Relaxed structures: Fm-3m Al(111) on P6/mmm MgB2(0001)

16 cells of Al(111) on 13 of MgB2(0001), with [1-10] along [7-5-20]; the film is strained by −1.7% and −1.7% in the plane and +1.5% along its normal. The learned potential PET-MAD placed the film on the substrate, for up to three pairs of terminations. DFT then relaxed up to 6 Å on each side of the interface, with the rest of the substrate held and the rest of the film rigid, and the same atoms of each slab alone.

The interface (Al96B104Mg52), relaxed in r2SCAN+rVV10:
252
Lattice="-3.0675 10.6262 0 -7.6688 -7.9696 0 0 0 40.32" pbc="T T F"
Mg -6.135 -5.312 7.423
Mg -7.668 -2.655 7.423
Mg -4.601 -2.655 7.423
Mg -9.202 0.002 7.423
Mg -6.135 0.002 7.423
Mg -3.067 0.002 7.423
Mg 0 0.002 7.423
Mg -7.668 2.658 7.423
Mg -4.601 2.658 7.423
Mg -1.533 2.658 7.423
Mg -6.135 5.315 7.423
Mg -3.067 5.315 7.423
Mg -4.601 7.971 7.423
B -7.669 -6.197 9.074
B -7.668 -4.427 9.075
B -4.6 -4.427 9.075
B -6.135 -3.541 9.074
B -9.201 -1.771 9.075
B -6.134 -1.771 9.075
B -3.066 -1.771 9.075
B -7.669 -0.884 9.074
B -4.601 -0.884 9.074
B -1.534 -0.884 9.074
B -7.668 0.886 9.075
B -4.6 0.886 9.075
B -1.533 0.886 9.075
B -9.203 1.772 9.074
B -6.135 1.772 9.074
B -3.068 1.772 9.074
B -9.201 3.542 9.075
B -6.134 3.542 9.075
B -3.066 3.542 9.075
B -7.669 4.429 9.074
B -4.601 4.429 9.074
B -1.534 4.429 9.074
B -4.6 6.199 9.075
B -6.135 7.085 9.074
B -3.068 7.085 9.074
B -3.066 8.855 9.075
Mg -6.135 -5.31 10.812
Mg -7.669 -2.654 10.812
Mg -4.601 -2.654 10.812
Mg -9.203 0.003 10.812
Mg -6.135 0.003 10.812
Mg -3.068 0.003 10.812
Mg 0 0.003 10.812
Mg -7.669 2.659 10.812
Mg -4.601 2.659 10.812
Mg -1.534 2.659 10.812
Mg -6.135 5.316 10.812
Mg -3.068 5.316 10.812
Mg -4.601 7.972 10.812
B -7.669 -6.199 12.5
B -7.669 -4.428 12.5
B -4.601 -4.428 12.5
B -6.135 -3.542 12.5
B -9.202 -1.771 12.5
B -6.135 -1.771 12.5
B -3.067 -1.771 12.5
B -7.669 -0.885 12.5
B -4.601 -0.885 12.5
B -1.534 -0.885 12.5
B -7.669 0.886 12.5
B -4.601 0.885 12.5
B -1.534 0.885 12.5
B -9.202 1.771 12.5
B -6.135 1.771 12.5
B -3.067 1.771 12.5
B -9.202 3.542 12.5
B -6.135 3.542 12.5
B -3.067 3.542 12.5
B -7.669 4.428 12.5
B -4.601 4.428 12.5
B -1.534 4.428 12.5
B -4.601 6.199 12.5
B -6.135 7.084 12.5
B -3.067 7.084 12.5
B -3.067 8.855 12.5
Mg -6.135 -5.313 14.245
Mg -7.669 -2.656 14.245
Mg -4.601 -2.656 14.245
Mg -9.202 0 14.245
Mg -6.135 0 14.245
Mg -3.067 0 14.245
Mg 0 0 14.245
Mg -7.669 2.657 14.245
Mg -4.601 2.657 14.245
Mg -1.534 2.657 14.245
Mg -6.135 5.313 14.245
Mg -3.067 5.313 14.245
Mg -4.601 7.97 14.245
B -7.669 -6.193 15.999
B -7.668 -4.432 15.993
B -4.6 -4.435 15.993
B -6.137 -3.538 15.996
B -9.201 -1.777 15.996
B -6.133 -1.776 15.994
B -3.067 -1.774 15.998
B -7.67 -0.885 15.999
B -4.605 -0.883 15.998
B -1.534 -0.881 16
B -7.665 0.879 16.001
B -4.599 0.881 16.001
B -1.532 0.883 15.999
B -9.202 1.776 16
B -6.136 1.774 15.993
B -3.067 1.774 15.993
B -9.199 3.536 15.996
B -6.132 3.535 15.998
B -3.066 3.536 15.999
B -7.669 4.435 15.995
B -4.602 4.432 15.992
B -1.533 4.429 15.997
B -4.601 6.191 15.998
B -6.138 7.089 15.999
B -3.068 7.088 16
B -3.066 8.85 15.998
Mg -6.128 -5.315 17.723
Mg -7.673 -2.665 17.723
Mg -4.605 -2.65 17.723
Mg -9.199 -0.012 17.7
Mg -6.141 -0.007 17.726
Mg -3.069 0.007 17.719
Mg -10.726 2.662 17.7
Mg -7.658 2.652 17.719
Mg -4.599 2.653 17.726
Mg -1.525 2.652 17.725
Mg -6.136 5.32 17.72
Mg -3.073 5.304 17.715
Mg -4.61 7.973 17.699
B -6.138 -3.539 19.345
B -4.595 0.882 19.388
B -6.135 3.54 19.384
B -3.07 3.538 19.401
B -7.625 4.433 19.447
B -1.559 4.388 19.446
B -7.619 -6.207 19.478
B -7.644 -4.424 19.517
B -4.625 -4.413 19.502
B -9.243 -1.823 19.503
B -6.136 -1.805 19.496
B -3.079 -1.717 19.505
B -7.695 -0.927 19.484
B -4.629 -0.845 19.463
B -1.517 -0.842 19.48
B -7.665 0.822 19.473
B -1.475 0.906 19.469
B -9.16 1.738 19.484
B -6.121 1.771 19.531
B -3.069 1.779 19.521
B -9.142 3.524 19.498
B -4.616 4.422 19.508
B -4.655 6.227 19.474
B -6.159 7.134 19.475
B -3.111 7.073 19.475
B -3.06 8.848 19.488
Al -9.369 -0.146 21.027
Al -10.518 2.542 21.037
Al -4.603 8.163 21.017
Al -2.426 0.341 21.317
Al -3.646 5.629 21.28
Al -6.1 -3.597 21.438
Al -8.687 -2.889 21.445
Al -7.635 1.88 21.35
Al -8.086 -5.517 21.495
Al -4.214 -1.689 21.451
Al -6.794 -0.897 21.478
Al -4.98 1.078 21.465
Al -3.026 3.042 21.48
Al -5.701 3.729 21.462
Al -8.472 4.436 21.469
Al -6.496 6.277 21.454
Al -1.114 -0.711 23.544
Al -3.412 7.286 23.532
Al -9.199 1.307 23.566
Al -6.897 -6.688 23.715
Al -3.003 -2.703 23.692
Al -8.418 -1.326 23.714
Al -3.795 -0.045 23.713
Al -6.504 0.662 23.735
Al -1.896 1.949 23.749
Al -7.272 3.302 23.737
Al -2.644 4.638 23.728
Al -5.312 5.284 23.739
Al -4.956 -4.683 23.78
Al -7.637 -4.011 23.786
Al -5.719 -2.029 23.773
Al -4.568 2.635 23.757
Al -6.483 -5.09 26.062
Al -4.566 -3.098 26.062
Al -7.25 -2.433 26.062
Al -2.649 -1.105 26.062
Al -5.333 -0.441 26.062
Al -8.017 0.223 26.062
Al -0.731 0.887 26.062
Al -3.416 1.551 26.062
Al -6.1 2.215 26.062
Al -8.784 2.88 26.062
Al -1.498 3.544 26.062
Al -4.182 4.208 26.062
Al -6.866 4.872 26.062
Al -2.265 6.2 26.062
Al -4.949 6.864 26.062
Al -3.032 8.857 26.062
Al -8.017 -5.533 28.393
Al -6.1 -3.54 28.393
Al -8.784 -2.876 28.393
Al -4.183 -1.548 28.393
Al -6.866 -0.884 28.393
Al -9.551 -0.22 28.393
Al -2.265 0.444 28.393
Al -4.949 1.109 28.393
Al -7.633 1.773 28.393
Al -10.317 2.437 28.393
Al -3.032 3.101 28.393
Al -5.716 3.765 28.393
Al -8.4 4.429 28.393
Al -3.799 5.758 28.393
Al -6.483 6.422 28.393
Al -4.566 8.414 28.393
Al -6.865 -6.643 30.719
Al -4.948 -4.651 30.719
Al -7.632 -3.987 30.719
Al -3.03 -2.658 30.719
Al -5.714 -1.994 30.719
Al -8.399 -1.33 30.719
Al -1.113 -0.666 30.719
Al -3.797 -0.002 30.719
Al -6.481 0.662 30.719
Al -9.165 1.327 30.719
Al -1.88 1.991 30.719
Al -4.564 2.655 30.719
Al -7.248 3.319 30.719
Al -2.647 4.647 30.719
Al -5.331 5.311 30.719
Al -3.414 7.304 30.719
Al -6.487 -5.096 33.061
Al -4.57 -3.104 33.061
Al -7.254 -2.44 33.061
Al -2.653 -1.112 33.061
Al -5.337 -0.447 33.061
Al -8.021 0.217 33.061
Al -0.735 0.881 33.061
Al -3.419 1.545 33.061
Al -6.103 2.209 33.061
Al -8.788 2.873 33.061
Al -1.502 3.537 33.061
Al -4.186 4.201 33.061
Al -6.87 4.866 33.061
Al -2.269 6.194 33.061
Al -4.953 6.858 33.061
Al -3.036 8.85 33.061

The strained slab of Fm-3m Al(111) alone (Al96), relaxed in r2SCAN+rVV10:
96
Lattice="-3.0675 10.6262 0 -7.6688 -7.9696 0 0 0 25.6" pbc="T T F"
Al -8.013 -5.572 6.967
Al -6.096 -3.579 6.967
Al -8.78 -2.915 6.967
Al -4.179 -1.587 6.967
Al -6.863 -0.923 6.967
Al -9.547 -0.259 6.967
Al -2.262 0.406 6.967
Al -4.946 1.07 6.967
Al -7.63 1.734 6.967
Al -10.314 2.398 6.967
Al -3.029 3.062 6.967
Al -5.713 3.726 6.967
Al -8.397 4.39 6.967
Al -3.795 5.719 6.967
Al -6.48 6.383 6.967
Al -4.562 8.375 6.967
Al -6.865 -6.677 9.309
Al -4.948 -4.685 9.309
Al -7.632 -4.021 9.309
Al -3.031 -2.692 9.309
Al -5.715 -2.028 9.309
Al -8.399 -1.364 9.309
Al -1.113 -0.7 9.309
Al -3.798 -0.036 9.309
Al -6.482 0.628 9.309
Al -9.166 1.292 9.309
Al -1.88 1.957 9.309
Al -4.564 2.621 9.309
Al -7.248 3.285 9.309
Al -2.647 4.613 9.309
Al -5.331 5.277 9.309
Al -3.414 7.27 9.309
Al -6.487 -5.126 11.635
Al -4.57 -3.133 11.635
Al -7.254 -2.469 11.635
Al -2.652 -1.141 11.635
Al -5.336 -0.477 11.635
Al -8.021 0.187 11.635
Al -0.735 0.852 11.635
Al -3.419 1.516 11.635
Al -6.103 2.18 11.635
Al -8.787 2.844 11.635
Al -1.502 3.508 11.635
Al -4.186 4.172 11.635
Al -6.87 4.836 11.635
Al -2.269 6.165 11.635
Al -4.953 6.829 11.635
Al -3.036 8.821 11.635
Al -8.021 -5.568 13.966
Al -6.103 -3.576 13.966
Al -8.787 -2.912 13.966
Al -4.186 -1.584 13.966
Al -6.87 -0.919 13.966
Al -9.554 -0.255 13.966
Al -2.269 0.409 13.966
Al -4.953 1.073 13.966
Al -7.637 1.737 13.966
Al -10.321 2.401 13.966
Al -3.036 3.065 13.966
Al -5.72 3.729 13.966
Al -8.404 4.394 13.966
Al -3.803 5.722 13.966
Al -6.487 6.386 13.966
Al -4.57 8.378 13.966
Al -6.868 -6.679 16.291
Al -4.951 -4.686 16.291
Al -7.635 -4.022 16.291
Al -3.034 -2.694 16.291
Al -5.718 -2.03 16.291
Al -8.402 -1.366 16.291
Al -1.117 -0.701 16.291
Al -3.801 -0.037 16.291
Al -6.485 0.627 16.291
Al -9.169 1.291 16.291
Al -1.884 1.955 16.291
Al -4.568 2.619 16.291
Al -7.252 3.283 16.291
Al -2.651 4.612 16.291
Al -5.335 5.276 16.291
Al -3.418 7.268 16.291
Al -6.491 -5.132 18.633
Al -4.574 -3.14 18.633
Al -7.257 -2.475 18.633
Al -2.656 -1.147 18.633
Al -5.34 -0.483 18.633
Al -8.024 0.181 18.633
Al -0.739 0.845 18.633
Al -3.423 1.509 18.633
Al -6.107 2.173 18.633
Al -8.791 2.838 18.633
Al -1.506 3.502 18.633
Al -4.19 4.166 18.633
Al -6.874 4.83 18.633
Al -2.273 6.158 18.633
Al -4.957 6.822 18.633
Al -3.04 8.815 18.633
